Relaxed structures from a DFT study of CCHCHCHCO adsorbed on Pt(111)

They can include metastable forms and reference structures, such as a clean host or a free molecule. Learned potentials proposed many of the starting structures, and made any amorphous part.

A slab (C5H3OPt76), relaxed in rev-vdW-DF2 with the first 38 atoms held:
85
Lattice="12.1874 0 0 -6.0937 10.5546 0 0 0 25" pbc="T T F"
Pt 0 0 6
Pt 4.811 0.555 6
Pt 9.622 1.111 6
Pt 2.245 1.667 6
Pt 7.056 2.222 6
Pt -0.321 2.777 6
Pt 4.49 3.333 6
Pt 9.301 3.889 6
Pt 1.924 4.444 6
Pt 6.735 5 6
Pt -0.641 5.555 6
Pt 4.169 6.111 6
Pt -3.207 6.666 6
Pt 1.604 7.222 6
Pt 6.414 7.777 6
Pt -0.962 8.333 6
Pt 3.849 8.888 6
Pt -3.528 9.444 6
Pt 1.283 9.999 6
Pt 3.207 0.37 8.283
Pt 8.018 0.926 8.283
Pt 0.641 1.481 8.283
Pt 5.452 2.037 8.283
Pt 10.263 2.592 8.283
Pt 2.886 3.148 8.283
Pt 7.697 3.703 8.283
Pt 0.321 4.259 8.283
Pt 5.132 4.814 8.283
Pt -2.245 5.37 8.283
Pt 2.566 5.925 8.283
Pt 7.377 6.481 8.283
Pt 0 7.036 8.283
Pt 4.811 7.592 8.283
Pt -2.566 8.147 8.283
Pt 2.245 8.703 8.283
Pt -5.132 9.258 8.283
Pt -0.321 9.814 8.283
Pt 4.49 10.369 8.283
Pt 1.61 0.174 10.522
Pt 6.414 0.736 10.531
Pt 11.23 1.309 10.527
Pt 3.851 1.837 10.532
Pt 8.671 2.417 10.531
Pt 1.291 2.964 10.545
Pt 6.093 3.517 10.531
Pt 8.332 5.182 10.53
Pt -4.181 7.945 10.526
Pt 5.444 9.068 10.528
Pt 2.884 10.181 10.537
Pt -1.26 4.12 10.615
Pt 3.528 4.631 10.554
Pt 0.959 5.728 10.594
Pt 5.732 6.288 10.579
Pt -1.582 6.846 10.603
Pt 3.195 7.39 10.565
Pt 0.64 8.503 10.595
Pt -1.904 9.59 10.565
Pt 4.806 0.562 12.841
Pt 9.63 1.137 12.829
Pt 2.249 1.602 12.828
Pt 7.065 2.238 12.832
Pt -0.314 2.727 12.833
Pt 4.54 3.278 12.823
Pt 9.288 3.879 12.838
Pt 6.742 4.988 12.84
Pt -3.267 6.662 12.808
Pt 6.402 7.785 12.837
Pt 3.865 8.931 12.818
Pt -3.552 9.43 12.816
Pt 1.289 10.093 12.838
Pt 6.093 10.541 12.821
Pt 1.964 4.301 12.859
Pt 1.521 7.381 12.86
Pt 4.246 6.117 13.001
Pt -1.022 8.403 13.032
Pt -0.66 5.54 13.066
C 2.54 5.847 13.948
C 1.619 6.487 14.826
C 0.326 5.758 15.027
C -1.071 7.894 14.951
C -0.941 6.396 15.062
H 0.398 4.761 15.475
H -1.772 5.912 15.584
H 1.938 7.214 15.583
O -1.222 8.637 15.883

A slab (C5H3OPt76), relaxed in rev-vdW-DF2 with the first 38 atoms held:
85
Lattice="12.1874 0 0 -6.0937 10.5546 0 0 0 25" pbc="T T F"
Pt 0 0 6
Pt 4.811 0.555 6
Pt 9.622 1.111 6
Pt 2.245 1.667 6
Pt 7.056 2.222 6
Pt -0.321 2.777 6
Pt 4.49 3.333 6
Pt 9.301 3.889 6
Pt 1.924 4.444 6
Pt 6.735 5 6
Pt -0.641 5.555 6
Pt 4.169 6.111 6
Pt -3.207 6.666 6
Pt 1.604 7.222 6
Pt 6.414 7.777 6
Pt -0.962 8.333 6
Pt 3.849 8.888 6
Pt -3.528 9.444 6
Pt 1.283 9.999 6
Pt 3.207 0.37 8.283
Pt 8.018 0.926 8.283
Pt 0.641 1.481 8.283
Pt 5.452 2.037 8.283
Pt 10.263 2.592 8.283
Pt 2.886 3.148 8.283
Pt 7.697 3.703 8.283
Pt 0.321 4.259 8.283
Pt 5.132 4.814 8.283
Pt -2.245 5.37 8.283
Pt 2.566 5.925 8.283
Pt 7.377 6.481 8.283
Pt 0 7.036 8.283
Pt 4.811 7.592 8.283
Pt -2.566 8.147 8.283
Pt 2.245 8.703 8.283
Pt -5.132 9.258 8.283
Pt -0.321 9.814 8.283
Pt 4.49 10.369 8.283
Pt 1.604 0.179 10.527
Pt 6.445 0.712 10.545
Pt 11.222 1.291 10.527
Pt 3.863 1.843 10.525
Pt 8.671 2.381 10.54
Pt 1.291 2.967 10.533
Pt 6.108 3.5 10.53
Pt -1.271 4.072 10.535
Pt 3.542 4.627 10.527
Pt 8.348 5.173 10.532
Pt -1.591 6.847 10.524
Pt -1.912 9.621 10.523
Pt 0.989 5.76 10.556
Pt 5.783 6.299 10.554
Pt 3.219 7.421 10.608
Pt -4.189 7.954 10.569
Pt 0.665 8.513 10.565
Pt 5.423 9.062 10.592
Pt 2.914 10.138 10.635
Pt 0.054 0.046 12.795
Pt 4.803 0.576 12.83
Pt 9.662 1.136 12.835
Pt 2.282 1.682 12.824
Pt 7.075 2.227 12.836
Pt -0.29 2.778 12.828
Pt 4.514 3.322 12.831
Pt 9.318 3.882 12.832
Pt 1.935 4.429 12.832
Pt 6.77 4.967 12.82
Pt -0.631 5.529 12.834
Pt 4.191 6.035 12.815
Pt -3.14 6.623 12.826
Pt -0.995 8.327 12.818
Pt -3.48 9.473 12.822
Pt 1.562 7.152 12.934
Pt 6.55 7.768 12.861
Pt 1.22 10.076 12.908
Pt 3.972 8.851 13.198
C 2.143 8.738 14.078
O 6.061 8.009 14.882
C 4.845 8.387 14.951
C 1.871 8.689 15.451
H 0.82 8.732 15.752
C 4.217 8.441 16.22
C 2.859 8.586 16.441
H 4.882 8.275 17.071
H 2.519 8.567 17.479

A slab (C5H3OPt76), relaxed in rev-vdW-DF2 with the first 38 atoms held:
85
Lattice="12.1874 0 0 -6.0937 10.5546 0 0 0 25" pbc="T T F"
Pt 0 0 6
Pt 4.811 0.555 6
Pt 9.622 1.111 6
Pt 2.245 1.667 6
Pt 7.056 2.222 6
Pt -0.321 2.777 6
Pt 4.49 3.333 6
Pt 9.301 3.889 6
Pt 1.924 4.444 6
Pt 6.735 5 6
Pt -0.641 5.555 6
Pt 4.169 6.111 6
Pt -3.207 6.666 6
Pt 1.604 7.222 6
Pt 6.414 7.777 6
Pt -0.962 8.333 6
Pt 3.849 8.888 6
Pt -3.528 9.444 6
Pt 1.283 9.999 6
Pt 3.207 0.37 8.283
Pt 8.018 0.926 8.283
Pt 0.641 1.481 8.283
Pt 5.452 2.037 8.283
Pt 10.263 2.592 8.283
Pt 2.886 3.148 8.283
Pt 7.697 3.703 8.283
Pt 0.321 4.259 8.283
Pt 5.132 4.814 8.283
Pt -2.245 5.37 8.283
Pt 2.566 5.925 8.283
Pt 7.377 6.481 8.283
Pt 0 7.036 8.283
Pt 4.811 7.592 8.283
Pt -2.566 8.147 8.283
Pt 2.245 8.703 8.283
Pt -5.132 9.258 8.283
Pt -0.321 9.814 8.283
Pt 4.49 10.369 8.283
Pt 1.593 0.174 10.533
Pt 3.834 1.838 10.537
Pt -1.278 4.053 10.543
Pt 3.525 4.593 10.534
Pt 0.968 5.717 10.53
Pt -1.602 6.834 10.53
Pt 3.228 7.371 10.526
Pt -4.172 7.947 10.528
Pt 0.652 8.505 10.518
Pt 5.458 9.043 10.535
Pt -1.921 9.623 10.526
Pt 6.436 0.758 10.601
Pt 11.216 1.292 10.576
Pt 8.658 2.4 10.583
Pt 1.238 2.937 10.589
Pt 6.113 3.488 10.606
Pt 8.331 5.163 10.562
Pt 5.799 6.233 10.578
Pt 2.91 10.176 10.572
Pt 4.763 0.504 12.83
Pt 2.224 1.638 12.849
Pt 4.455 3.293 12.828
Pt 9.327 4.018 12.823
Pt 1.935 4.416 12.843
Pt -0.589 5.599 12.822
Pt 4.193 6.045 12.838
Pt -3.191 6.722 12.815
Pt 1.627 7.166 12.823
Pt 6.422 7.745 12.845
Pt -0.971 8.325 12.821
Pt 3.867 8.762 12.834
Pt -3.542 9.433 12.831
Pt 1.252 9.869 12.825
Pt 6.111 10.49 12.826
Pt 9.578 0.908 12.88
Pt 7.012 2.125 13.014
Pt -0.277 2.766 13.035
Pt 6.759 5.005 13.029
C 10.154 2.652 13.959
C 9.442 1.818 14.872
C 7.313 4.436 14.879
C 7.041 2.963 14.987
C 7.979 1.885 15.064
H 6.071 2.783 15.467
H 7.586 0.993 15.563
H 9.988 1.206 15.599
O 7.673 5.165 15.764

A slab (C5H3OPt76), relaxed in rev-vdW-DF2 with the first 38 atoms held:
85
Lattice="12.1874 0 0 -6.0937 10.5546 0 0 0 25" pbc="T T F"
Pt 0 0 6
Pt 4.811 0.555 6
Pt 9.622 1.111 6
Pt 2.245 1.667 6
Pt 7.056 2.222 6
Pt -0.321 2.777 6
Pt 4.49 3.333 6
Pt 9.301 3.889 6
Pt 1.924 4.444 6
Pt 6.735 5 6
Pt -0.641 5.555 6
Pt 4.169 6.111 6
Pt -3.207 6.666 6
Pt 1.604 7.222 6
Pt 6.414 7.777 6
Pt -0.962 8.333 6
Pt 3.849 8.888 6
Pt -3.528 9.444 6
Pt 1.283 9.999 6
Pt 3.207 0.37 8.283
Pt 8.018 0.926 8.283
Pt 0.641 1.481 8.283
Pt 5.452 2.037 8.283
Pt 10.263 2.592 8.283
Pt 2.886 3.148 8.283
Pt 7.697 3.703 8.283
Pt 0.321 4.259 8.283
Pt 5.132 4.814 8.283
Pt -2.245 5.37 8.283
Pt 2.566 5.925 8.283
Pt 7.377 6.481 8.283
Pt 0 7.036 8.283
Pt 4.811 7.592 8.283
Pt -2.566 8.147 8.283
Pt 2.245 8.703 8.283
Pt -5.132 9.258 8.283
Pt -0.321 9.814 8.283
Pt 4.49 10.369 8.283
Pt 8.643 2.401 10.527
Pt 6.088 3.54 10.532
Pt -1.286 4.072 10.514
Pt 3.541 4.655 10.539
Pt 8.333 5.191 10.527
Pt 0.965 5.752 10.527
Pt -1.605 6.862 10.528
Pt 3.219 7.43 10.533
Pt 0.644 8.533 10.532
Pt -1.919 9.645 10.544
Pt 2.875 10.199 10.537
Pt 1.607 0.188 10.582
Pt 6.369 0.751 10.585
Pt 11.247 1.274 10.6
Pt 3.847 1.853 10.575
Pt 1.303 2.964 10.57
Pt 5.789 6.355 10.582
Pt -4.176 7.977 10.563
Pt 5.476 9.101 10.603
Pt 9.565 1.164 12.841
Pt 7.029 2.253 12.842
Pt -0.387 2.892 12.827
Pt 4.501 3.411 12.822
Pt 9.279 3.897 12.82
Pt 1.922 4.561 12.835
Pt 6.734 5.019 12.833
Pt -0.633 5.587 12.831
Pt 4.176 6.173 12.841
Pt -3.176 6.613 12.815
Pt 1.621 7.275 12.831
Pt -0.9 8.301 12.825
Pt 3.824 8.923 12.819
Pt -3.465 9.324 12.826
Pt 1.279 10.034 12.848
Pt 2.158 1.852 12.876
Pt 12.127 0.088 13.013
Pt 4.853 0.583 13.034
Pt 6.453 7.771 13.034
C 3.12 0.291 13.959
C 2.237 0.942 14.87
C 6.854 8.46 14.882
C 6.253 9.833 14.987
C 0.828 0.542 15.062
H 5.268 9.79 15.468
H 0.242 1.324 15.557
H 2.628 1.665 15.595
O 7.366 7.833 15.77

A slab (C5H3OPt76), relaxed in rev-vdW-DF2 with the first 38 atoms held:
85
Lattice="12.1874 0 0 -6.0937 10.5546 0 0 0 25" pbc="T T F"
Pt 0 0 6
Pt 4.811 0.555 6
Pt 9.622 1.111 6
Pt 2.245 1.667 6
Pt 7.056 2.222 6
Pt -0.321 2.777 6
Pt 4.49 3.333 6
Pt 9.301 3.889 6
Pt 1.924 4.444 6
Pt 6.735 5 6
Pt -0.641 5.555 6
Pt 4.169 6.111 6
Pt -3.207 6.666 6
Pt 1.604 7.222 6
Pt 6.414 7.777 6
Pt -0.962 8.333 6
Pt 3.849 8.888 6
Pt -3.528 9.444 6
Pt 1.283 9.999 6
Pt 3.207 0.37 8.283
Pt 8.018 0.926 8.283
Pt 0.641 1.481 8.283
Pt 5.452 2.037 8.283
Pt 10.263 2.592 8.283
Pt 2.886 3.148 8.283
Pt 7.697 3.703 8.283
Pt 0.321 4.259 8.283
Pt 5.132 4.814 8.283
Pt -2.245 5.37 8.283
Pt 2.566 5.925 8.283
Pt 7.377 6.481 8.283
Pt 0 7.036 8.283
Pt 4.811 7.592 8.283
Pt -2.566 8.147 8.283
Pt 2.245 8.703 8.283
Pt -5.132 9.258 8.283
Pt -0.321 9.814 8.283
Pt 4.49 10.369 8.283
Pt 6.417 0.741 10.523
Pt 3.846 1.852 10.525
Pt 8.681 2.398 10.528
Pt 1.287 2.952 10.533
Pt 6.103 3.53 10.531
Pt -1.269 4.062 10.534
Pt 3.534 4.642 10.532
Pt 8.355 5.188 10.528
Pt 0.959 5.743 10.534
Pt 3.199 7.413 10.534
Pt 2.884 10.176 10.535
Pt 1.615 0.157 10.607
Pt 11.256 1.26 10.566
Pt 5.79 6.323 10.556
Pt -1.596 6.872 10.567
Pt -4.167 7.979 10.595
Pt 0.603 8.522 10.579
Pt 5.462 9.073 10.572
Pt -1.942 9.618 10.601
Pt 4.871 0.63 12.79
Pt 9.62 1.123 12.836
Pt 2.272 1.729 12.822
Pt 7.087 2.244 12.817
Pt -0.31 2.778 12.839
Pt 4.509 3.365 12.822
Pt 9.317 3.879 12.829
Pt 1.925 4.461 12.824
Pt 6.744 5.003 12.824
Pt -0.626 5.534 12.831
Pt 4.162 6.114 12.829
Pt -3.185 6.614 12.815
Pt 1.608 7.216 12.833
Pt 3.796 8.89 12.832
Pt 1.289 10.019 12.837
Pt 6.377 7.72 12.936
Pt 12.137 0.05 12.984
Pt -0.914 8.308 13.043
Pt -3.419 9.491 13.047
C -5.176 9.239 14.067
C -1.483 8.441 14.971
C -2.669 9.389 15.008
H -2.231 10.392 15.197
C -5.029 9.084 15.5
O -0.971 7.862 15.885
C -3.762 9.084 15.967
H 6.276 8.93 16.126
H -3.512 8.892 17.015
